Relaxed structures from a DFT study of one H2O molecule in amorphous Zr2Al2O7

They can include metastable forms, forms that only their symmetry keeps from distorting, and reference structures, such as a clean host or a free molecule. Many lattices were held, and may come from another functional. Learned potentials proposed many of the starting structures, and made any amorphous part.

A cell of the film with one added H2O (20 Al, 2 H, 71 O and 20 Zr atoms), relaxed in r2SCAN+rVV10:
113
Lattice="10.8257 0.3642 -0.146 0.3606 10.7993 0.1118 -0.1479 0.1158 10.9302" pbc="T T T"
O 6.257 4.812 0.228
Zr 4.875 8.871 0.215
O 6.77 1.096 0.259
Al 7.559 10.23 0.299
O 3.463 7.064 0.375
O 1.627 1.919 0.723
Zr 7.285 2.881 0.654
O 10.696 4.119 0.656
Al 10.599 2.172 0.865
O 9.115 9.668 1.017
Al 7.402 5.801 1.206
Al 4.244 2.566 1.312
O 3.374 4.145 1.297
O 1.313 5.898 1.539
O 6.498 9.349 1.487
Zr 2.491 10.812 1.48
O 8.944 2.21 1.611
O 0.39 10.681 1.603
Al 2.52 7.196 1.927
O 5.753 2.901 2.129
O 8.029 4.465 2.054
O 6.378 6.885 2.079
O 3.68 9.07 2.065
Zr 1.49 3.917 2.285
O 3.512 1.417 2.394
O 8.898 7.598 2.816
O 1.389 8.311 2.779
Al 7.26 8.486 2.848
Zr 10.235 9.489 2.798
O 0.376 2.192 2.95
O 10.612 5.059 3.244
Zr 9.306 3.429 3.294
O 3.699 6.704 3.264
Al 5.432 6.524 3.509
O 2.178 10.752 3.614
O 8.083 9.898 3.685
Al 5.942 3.159 3.831
Al 2.97 9.143 3.781
O 2.474 4.428 3.932
O 10.276 11.126 3.889
Al 3.392 1.06 4.141
O 5.91 4.951 4.213
Zr 9.802 6.554 4.327
O 6.121 8.028 4.266
O 7.432 2.328 4.382
Al 0.576 0.947 4.457
O 8.572 4.911 4.639
O 4.304 10.142 4.635
O 4.747 2.164 4.731
O 10.445 8.567 4.727
Zr 8.239 0.408 4.963
O 10 2.346 5.049
Zr 2.765 5.946 5.093
O 2.097 1.811 5.186
O 2.602 8.121 5.189
Al 5.676 9.361 5.378
O 0.794 6.082 5.669
O 8.382 7.026 5.927
O 6.608 10.796 5.864
Zr 7.195 5.323 6.014
O 0.988 10.482 6.074
O 4.638 6.119 6.28
Zr 0.963 8.447 6.349
Zr 5.625 1.857 6.619
Al 9.902 3.036 6.607
Al 2.191 2.689 6.726
O 5.935 3.869 6.748
O 2.627 4.56 6.683
O 8.858 9.846 6.673
O 8.578 4.052 7.009
O 5.695 8.696 7.036
O 0.575 3.446 7.145
Al 8.986 8.146 7.118
Al 4.34 4.51 7.238
O 3.889 2.74 7.485
O 10.596 7.59 7.504
Al 0.544 0.259 7.627
O 7.394 1.422 7.551
O 9.935 1.629 7.642
O 2.356 7.236 7.643
Zr 0.864 5.437 7.784
O 1.973 1.196 7.907
Zr 4.498 7.419 8.031
O 4.972 0.569 8.092
Zr 7.121 10.177 8.114
O 7.194 5.8 8.251
O 8.021 8.288 8.549
O 0.737 9.496 8.494
Al 8.418 4.605 8.665
O 4.191 5.369 8.752
Al 8.663 1.643 8.941
O 10.011 5.314 8.916
H 1.135 2.873 9.08
O 3.662 8.806 9.222
Zr 3.568 1.458 9.264
Al 7.269 7.058 9.497
O 1.938 3.131 9.568
O 8.019 3.214 9.633
Zr 1.763 8.027 9.61
O 8.607 10.746 9.555
O 1.449 5.928 9.697
O 5.553 7.226 9.937
O 6.328 9.665 9.963
O 10.043 1.569 10.167
O 4.416 2.88 10.484
O 10.741 8.187 10.498
H 1.69 2.743 10.565
Zr 10.437 10.283 10.594
Zr 4.222 5.285 10.726
Zr 10.551 6.121 10.79
O 8.311 6.499 10.834
O 1.718 9.637 10.898
O 3.964 10.96 10.937

A cell of the film with one added H2O (20 Al, 2 H, 71 O and 20 Zr atoms), relaxed in r2SCAN+rVV10:
113
Lattice="10.8257 0.3642 -0.146 0.3606 10.7993 0.1118 -0.1479 0.1158 10.9302" pbc="T T T"
O 1.86 1.597 0.146
O 4.218 10.703 0.07
O 6.279 4.753 0.214
O 6.794 1.089 0.276
Zr 4.939 8.772 0.269
Al 7.604 10.222 0.289
O 3.5 7.009 0.415
Al 10.773 2.197 0.638
O 0.122 3.696 0.643
Zr 7.342 2.863 0.663
O 9.169 9.694 1.048
Al 7.393 5.769 1.188
Al 4.235 2.638 1.34
O 3.385 4.21 1.313
O 9.104 2.286 1.459
O 1.292 5.983 1.536
O 6.566 9.334 1.496
O 0.456 10.748 1.534
Zr 2.541 10.791 1.457
Al 2.539 7.246 1.927
O 5.768 2.884 2.14
O 8.052 4.457 2.057
O 6.361 6.859 2.053
O 3.703 9.008 2.102
Zr 1.527 4.04 2.326
O 3.44 1.498 2.392
O 0.551 2.22 2.796
O 8.926 7.638 2.829
O 1.383 8.366 2.765
Al 7.288 8.459 2.848
Zr 10.284 9.53 2.82
Zr 9.39 3.405 3.218
O 10.602 5.094 3.159
O 3.689 6.676 3.277
Al 5.424 6.492 3.503
O 9.898 0.431 3.739
O 2.21 10.76 3.657
Al 2.965 9.133 3.768
O 8.026 9.892 3.751
Al 5.997 3.122 3.851
O 2.507 4.398 3.99
Al 3.406 1.096 4.146
O 5.945 4.93 4.21
O 6.138 7.999 4.242
O 7.537 2.315 4.31
Zr 9.802 6.572 4.34
Al 0.619 0.976 4.479
O 8.618 4.9 4.64
O 4.33 10.119 4.663
O 4.786 2.142 4.751
O 10.462 8.633 4.761
Zr 8.228 0.387 4.973
O 10.187 2.529 4.969
Zr 2.741 5.958 5.114
O 2.526 8.096 5.122
O 2.156 1.786 5.286
Al 5.795 9.361 5.345
O 0.746 6.04 5.638
O 8.384 7.018 5.927
O 6.574 10.857 5.915
Zr 7.194 5.295 6.002
H 3.551 9.848 6.133
O 0.874 10.584 6.128
O 4.584 6.138 6.257
Zr 1.012 8.554 6.409
Al 9.879 3.081 6.554
O 5.845 3.85 6.724
O 2.587 4.565 6.706
O 8.783 9.878 6.704
Zr 5.454 1.831 6.758
Al 2.129 2.72 6.822
O 8.508 4.011 7
O 5.841 8.64 6.995
O 3.304 9.546 7.042
Al 8.965 8.173 7.111
O 0.515 3.487 7.212
Al 4.293 4.535 7.271
O 9.722 1.611 7.494
O 10.599 7.676 7.47
O 2.297 7.201 7.636
H 3.774 10.191 7.638
Al 0.416 0.339 7.712
O 3.788 2.781 7.687
Zr 0.793 5.479 7.748
O 7.154 1.434 7.77
Zr 4.445 7.509 7.951
O 4.688 0.437 8.1
O 1.791 1.353 8.078
O 7.166 5.775 8.226
Zr 7.047 10.154 8.158
O 8.036 8.279 8.566
O 0.733 9.556 8.575
Al 8.396 4.596 8.651
O 4.158 5.46 8.741
Al 8.595 1.619 8.937
O 9.941 5.402 8.869
O 3.657 8.711 9.343
Zr 3.324 1.435 9.505
Al 7.278 7.03 9.473
Zr 1.756 7.966 9.635
O 8.597 10.709 9.583
O 8.058 3.22 9.656
O 1.453 5.836 9.684
O 5.58 7.196 9.947
O 10.084 1.514 10.011
O 6.333 9.638 9.984
O 10.699 8.141 10.418
O 4.293 2.909 10.482
Zr 10.475 10.264 10.579
Zr 4.263 5.327 10.706
Zr 10.548 6.103 10.766
O 8.31 6.461 10.829
O 1.732 9.472 10.996

A cell of the film (20 Al, 70 O and 20 Zr atoms), relaxed in r2SCAN+rVV10:
110
Lattice="10.8257 0.3642 -0.146 0.3606 10.7993 0.1118 -0.1479 0.1158 10.9302" pbc="T T T"
O 4.217 10.712 0.086
O 1.823 1.604 0.187
O 6.287 4.755 0.223
O 6.782 1.081 0.281
Zr 4.918 8.79 0.261
Al 7.584 10.213 0.304
O 3.494 7.032 0.392
Al 10.785 2.212 0.621
O 0.117 3.714 0.645
Zr 7.349 2.854 0.655
O 9.15 9.676 1.037
Al 7.399 5.77 1.215
Al 4.235 2.611 1.327
O 3.401 4.2 1.331
O 9.112 2.28 1.448
O 1.314 5.994 1.526
O 6.53 9.333 1.509
Zr 2.523 10.811 1.467
O 0.428 10.711 1.551
Al 2.544 7.289 1.938
O 5.77 2.874 2.126
O 8.051 4.442 2.063
O 6.356 6.855 2.075
O 3.656 8.991 2.108
Zr 1.535 4.047 2.333
O 3.436 1.5 2.398
O 0.547 2.229 2.787
O 8.896 7.621 2.828
O 1.356 8.341 2.832
Zr 10.261 9.556 2.818
Al 7.265 8.469 2.866
O 10.603 5.101 3.15
Zr 9.401 3.396 3.216
O 3.688 6.691 3.302
Al 5.422 6.504 3.525
O 2.183 10.776 3.637
O 8.059 9.903 3.704
O 9.904 0.429 3.795
Al 6 3.125 3.834
Al 2.962 9.174 3.815
O 2.485 4.441 4.005
Al 3.41 1.099 4.152
O 5.947 4.931 4.212
O 7.535 2.313 4.309
Zr 9.793 6.568 4.319
O 6.115 8.023 4.269
Al 0.633 0.98 4.486
O 8.626 4.892 4.635
O 4.319 10.166 4.612
O 4.792 2.155 4.745
O 10.412 8.629 4.76
Zr 8.19 0.377 4.975
O 10.213 2.546 4.969
Zr 2.759 5.99 5.138
O 2.594 8.165 5.221
O 2.153 1.815 5.267
Al 5.667 9.366 5.378
O 0.762 6.099 5.644
O 8.366 7.007 5.919
O 6.558 10.818 5.905
Zr 7.201 5.278 5.998
O 0.996 10.545 6.13
O 4.616 6.11 6.284
Zr 0.948 8.509 6.372
Al 9.899 3.075 6.557
Zr 5.487 1.825 6.733
O 5.874 3.836 6.736
O 2.591 4.579 6.716
O 8.792 9.859 6.697
Al 2.139 2.724 6.81
O 8.532 4.013 7.001
O 5.67 8.688 7.027
Al 8.947 8.155 7.104
O 0.529 3.49 7.221
Al 4.306 4.504 7.263
O 9.778 1.594 7.48
O 10.575 7.65 7.485
O 3.802 2.761 7.635
O 2.337 7.244 7.628
Al 0.466 0.321 7.697
O 7.238 1.417 7.664
Zr 0.796 5.475 7.756
Zr 4.495 7.407 8.034
O 1.823 1.347 8.073
O 4.817 0.505 8.172
O 7.161 5.766 8.244
Zr 7.041 10.157 8.157
O 7.978 8.261 8.531
O 0.754 9.535 8.54
Al 8.4 4.586 8.653
O 4.169 5.379 8.767
Al 8.62 1.606 8.902
O 9.943 5.394 8.884
O 3.669 8.765 9.243
Zr 3.395 1.387 9.443
Al 7.28 7.02 9.496
O 8.053 3.194 9.636
Zr 1.771 7.988 9.618
O 8.587 10.71 9.568
O 1.462 5.852 9.67
O 10.085 1.502 10.008
O 5.566 7.177 9.956
O 6.343 9.605 9.998
O 10.699 8.152 10.394
O 4.279 2.891 10.472
Zr 10.462 10.258 10.579
Zr 4.262 5.307 10.736
Zr 10.561 6.116 10.771
O 8.311 6.474 10.851
O 1.735 9.486 10.981

A cell of the film with one added H2O (20 Al, 2 H, 71 O and 20 Zr atoms), relaxed in r2SCAN+rVV10:
113
Lattice="10.8683 -0.01 0.0486 -0.01 10.9929 -0.0074 0.0486 -0.0073 10.4312" pbc="T T T"
O 9.143 2.909 0.045
O 3.827 6.158 0.249
Al 2.072 6.794 0.164
O 5.622 10.255 0.173
Al 2.629 1.587 0.329
O 0.272 7.185 0.33
O 2.475 8.552 0.313
Zr 7.636 10.081 0.343
O 1.997 3.187 0.947
O 10.808 4.616 1.055
O 9.44 9.027 1.089
O 6.899 3.914 1.235
Al 7.231 6.572 1.419
Zr 3.939 9.974 1.43
O 3.788 1.179 1.64
Zr 0.663 9.158 1.577
Zr 8.281 2.385 1.806
Al 10.614 6.171 1.845
O 7.669 0.362 1.934
O 7.094 8.322 1.948
O 1.878 6.073 2.005
O 8.875 6.475 2.003
Zr 3.981 5.932 2.17
O 4.36 8.073 2.197
O 10.219 2.363 2.5
O 4.516 3.963 2.545
O 2.146 10.082 2.48
Zr 1.028 3.644 2.606
O 6.069 6.01 2.664
Al 4.518 2.182 2.846
Al 6.306 4.199 2.936
O 0.119 7.654 2.96
O 5.303 10.425 2.982
Zr 8.888 8.453 3.125
O 10.261 10.137 3.112
O 6.303 2.143 3.151
O 8.083 3.923 3.433
Al 6.867 0.26 3.559
O 10.664 5.204 3.634
O 1.427 1.981 3.749
Zr 5.557 8.488 3.755
H 1.879 10.198 3.895
Zr 10.57 0.882 3.984
O 8.516 1.313 4.127
O 2.328 4.379 4.164
O 3.552 6.613 4.161
O 7.42 9.544 4.166
Al 8.996 5.179 4.284
Zr 1.444 6.432 4.332
O 3.946 1.971 4.466
O 8.461 6.837 4.546
O 1.407 10.466 4.781
O 5.98 4.198 4.871
Al 2.391 2.747 5.161
Zr 7.42 2.669 5.228
O 4.428 9.492 5.225
H 1.964 0.174 5.297
O 6.422 0.658 5.345
Zr 4.355 5.247 5.447
O 5.927 7.201 5.479
O 1.475 7.988 5.581
O 9.252 8.859 5.81
O 8.745 4.344 5.851
O 10.35 0.397 6.017
Zr 4.442 0.594 5.961
Al 7.74 7.607 6.011
O 0.714 2.95 6.061
O 2.421 1.203 6.26
O 1.244 5.699 6.289
O 3.397 3.793 6.422
Zr 0.219 9.399 6.432
Zr 8.089 10.565 6.702
O 8.19 1.742 6.836
Al 0.718 1.382 6.989
O 3.762 6.484 6.963
Zr 4.752 8.474 6.97
O 6.909 8.93 6.963
Al 0.893 4.266 7.202
Al 1.898 7.086 7.316
O 4.986 1.951 7.374
Al 8.771 4.87 7.542
O 8.064 6.538 7.505
O 4.647 10.402 7.667
O 0.263 7.793 7.839
O 2.78 8.626 7.856
O 1.151 10.784 7.931
Al 3.764 3.201 8.116
O 9.628 9.947 8.115
O 10.351 4.599 8.281
O 10.439 1.8 8.386
O 1.881 3.485 8.462
O 7.637 3.946 8.483
O 7.222 0.085 8.56
O 5.332 7.375 8.668
O 4.904 4.492 8.807
Zr 8.26 1.923 8.87
Al 4.088 6.078 8.869
O 2.246 6.236 8.907
Al 7.01 7.069 8.877
Al 2.204 9.692 9.142
Zr 5.153 0.708 9.176
Al 10.724 0.252 9.342
Zr 9.985 8.267 9.435
O 3.792 2.184 9.549
O 7.968 8.306 9.612
O 6.494 2.19 9.911
Zr 0.336 3.278 9.941
Al 6.469 4.096 9.878
O 0.522 9.703 9.978
O 3.202 10.851 10.035
O 9.132 0.389 10.201
O 6.935 5.931 10.22
O 0.943 1.278 10.36

A cell of the film with one added H2O (20 Al, 2 H, 71 O and 20 Zr atoms), relaxed in r2SCAN+rVV10:
113
Lattice="10.8683 -0.01 0.0486 -0.01 10.9929 -0.0074 0.0486 -0.0073 10.4312" pbc="T T T"
Al 2.104 6.831 0.217
O 5.621 10.284 0.19
Al 2.658 1.57 0.332
O 3.829 6.147 0.288
O 2.538 8.577 0.331
Zr 7.618 10.116 0.303
O 0.362 7.288 0.48
O 2.017 3.17 0.949
O 0.004 4.681 0.955
O 9.416 9.063 1.111
O 6.892 3.892 1.218
Al 7.198 6.587 1.435
Zr 3.913 9.995 1.451
O 3.856 1.202 1.607
Zr 0.691 9.208 1.636
Zr 8.277 2.372 1.7
O 7.68 0.349 1.946
Al 10.659 6.194 1.897
O 8.881 6.456 1.958
O 7.078 8.318 1.968
O 1.89 6.07 2.073
Zr 3.987 5.919 2.208
O 4.331 8.073 2.23
O 10.219 2.402 2.406
O 2.116 10.258 2.4
O 4.527 3.953 2.543
Zr 1.056 3.671 2.598
O 6.07 5.993 2.684
Al 4.539 2.177 2.846
Al 6.317 4.181 2.929
O 0.107 7.662 3.027
O 5.295 10.431 3.01
Zr 8.872 8.459 3.12
O 6.321 2.131 3.159
O 10.288 10.113 3.187
O 8.087 3.899 3.393
Al 6.864 0.251 3.558
O 10.663 5.206 3.626
O 1.43 1.974 3.714
Zr 5.526 8.499 3.77
Zr 10.548 0.933 3.885
O 8.548 1.307 4.128
O 2.329 4.378 4.166
Al 8.977 5.172 4.238
O 3.537 6.625 4.198
O 7.422 9.536 4.187
Zr 1.442 6.48 4.348
O 3.959 1.975 4.457
O 8.44 6.834 4.523
O 5.982 4.19 4.871
Al 2.406 2.706 5.138
Zr 7.405 2.64 5.21
O 4.395 9.474 5.241
O 6.428 0.641 5.348
Zr 4.364 5.255 5.463
O 5.882 7.182 5.465
O 1.433 8.104 5.575
O 10.704 0.285 5.836
O 8.718 4.316 5.791
Zr 4.379 0.558 5.944
O 9.183 8.848 5.897
O 0.742 2.916 6.025
Al 7.673 7.59 5.983
O 2.487 1.211 6.3
O 1.239 5.751 6.293
O 3.375 3.805 6.421
Zr 0.151 9.353 6.548
Zr 7.986 10.511 6.711
O 8.268 1.677 6.791
Al 0.813 1.322 6.951
O 3.731 6.47 6.993
Zr 4.713 8.457 6.997
O 6.829 8.912 6.958
Al 0.954 4.242 7.125
O 5.014 1.947 7.36
O 7.923 6.497 7.412
Al 1.891 7.086 7.388
Al 8.681 4.869 7.453
O 4.639 10.396 7.671
O 0.247 7.771 7.921
O 2.771 8.61 7.905
O 1.167 10.747 7.96
Al 3.782 3.183 8.087
O 10.335 4.547 8.11
O 9.609 9.989 8.155
O 10.487 1.768 8.341
O 7.601 3.929 8.435
O 1.881 3.515 8.458
O 7.219 0.083 8.571
O 5.332 7.356 8.673
Zr 8.297 1.932 8.816
O 4.896 4.482 8.802
Al 4.087 6.067 8.904
Al 7.021 7.04 8.893
H 10.067 5.498 8.983
O 2.234 6.236 8.966
Zr 5.149 0.713 9.165
Al 2.2 9.691 9.188
Al 10.716 0.229 9.334
O 3.789 2.192 9.532
O 9.414 6.123 9.58
Zr 9.956 8.214 9.557
O 7.911 8.357 9.598
O 6.539 2.175 9.912
Zr 0.401 3.222 9.938
Al 6.447 4.081 9.863
O 0.527 9.715 10.031
O 3.216 10.868 10.03
O 9.129 0.494 10.24
O 6.843 5.924 10.258
O 0.96 1.272 10.351
O 9.212 3.01 10.392
H 9.261 5.613 10.398

A cell of the film (20 Al, 70 O and 20 Zr atoms), relaxed in r2SCAN+rVV10:
110
Lattice="10.8683 -0.01 0.0486 -0.01 10.9929 -0.0074 0.0486 -0.0073 10.4312" pbc="T T T"
Al 2.066 6.798 0.188
O 5.61 10.267 0.194
Al 2.635 1.597 0.323
O 3.827 6.156 0.267
O 0.263 7.188 0.341
O 2.466 8.552 0.347
Zr 7.61 10.087 0.361
O 2.016 3.203 0.938
O 10.82 4.627 1.041
O 9.441 9.067 1.136
O 6.888 3.914 1.228
Al 7.228 6.587 1.4
Zr 3.895 10.016 1.463
O 3.845 1.225 1.603
Zr 0.681 9.191 1.631
Zr 8.268 2.398 1.75
Al 10.607 6.173 1.849
O 7.088 8.335 1.948
O 7.688 0.361 1.955
O 1.876 6.069 2.017
O 8.87 6.487 1.995
Zr 3.979 5.941 2.185
O 4.322 8.095 2.219
O 10.214 2.395 2.435
O 2.074 10.295 2.373
Zr 1.052 3.666 2.59
O 4.531 3.981 2.568
O 6.072 6.026 2.655
Al 4.537 2.198 2.846
Al 6.322 4.216 2.943
O 0.122 7.638 2.972
O 5.291 10.438 3.004
Zr 8.882 8.444 3.141
O 6.32 2.139 3.165
O 10.296 10.081 3.23
O 8.089 3.915 3.422
Al 6.856 0.259 3.565
O 10.667 5.202 3.634
O 1.425 1.983 3.734
Zr 5.533 8.491 3.762
Zr 10.552 0.925 3.879
O 8.544 1.314 4.142
O 2.334 4.396 4.163
O 3.535 6.638 4.174
O 7.406 9.535 4.19
Al 9.004 5.157 4.29
Zr 1.435 6.464 4.335
O 3.954 1.983 4.456
O 8.466 6.817 4.558
O 5.997 4.205 4.875
Zr 7.413 2.647 5.239
Al 2.399 2.728 5.152
O 4.412 9.468 5.235
O 6.422 0.638 5.353
Zr 4.357 5.249 5.438
O 5.91 7.176 5.475
O 1.428 8.101 5.553
O 10.721 0.306 5.832
O 8.748 4.314 5.849
Zr 4.371 0.568 5.945
O 9.184 8.855 5.864
O 0.741 2.951 6.047
Al 7.708 7.561 6.016
O 2.484 1.227 6.306
O 1.217 5.75 6.288
O 3.407 3.805 6.409
Zr 0.155 9.373 6.51
Zr 7.962 10.502 6.694
O 8.264 1.65 6.797
Al 0.81 1.352 6.956
O 3.733 6.475 6.969
Zr 4.715 8.452 6.987
O 6.856 8.854 7.021
Al 0.899 4.273 7.176
O 5.015 1.939 7.358
Al 1.887 7.083 7.367
Al 8.768 4.853 7.536
O 8.043 6.509 7.503
O 4.633 10.387 7.665
O 0.244 7.775 7.893
O 2.765 8.607 7.895
O 1.166 10.757 7.957
Al 3.776 3.184 8.084
O 9.612 9.975 8.108
O 10.464 1.775 8.33
O 10.353 4.593 8.26
O 1.891 3.513 8.448
O 7.628 3.901 8.44
O 7.197 0.059 8.556
O 5.314 7.355 8.682
Zr 8.278 1.889 8.831
O 4.908 4.478 8.805
Al 4.08 6.055 8.888
O 2.239 6.224 8.937
Al 7.002 7.081 8.868
Zr 5.142 0.705 9.17
Al 2.197 9.694 9.172
Al 10.732 0.264 9.333
O 3.783 2.179 9.521
Zr 9.985 8.288 9.5
O 7.968 8.303 9.636
O 6.523 2.167 9.915
Zr 0.348 3.294 9.914
Al 6.477 4.078 9.856
O 0.515 9.724 10.015
O 3.203 10.858 10.038
O 9.124 0.396 10.197
O 6.956 5.92 10.202
O 0.945 1.309 10.338
O 9.192 2.916 10.426
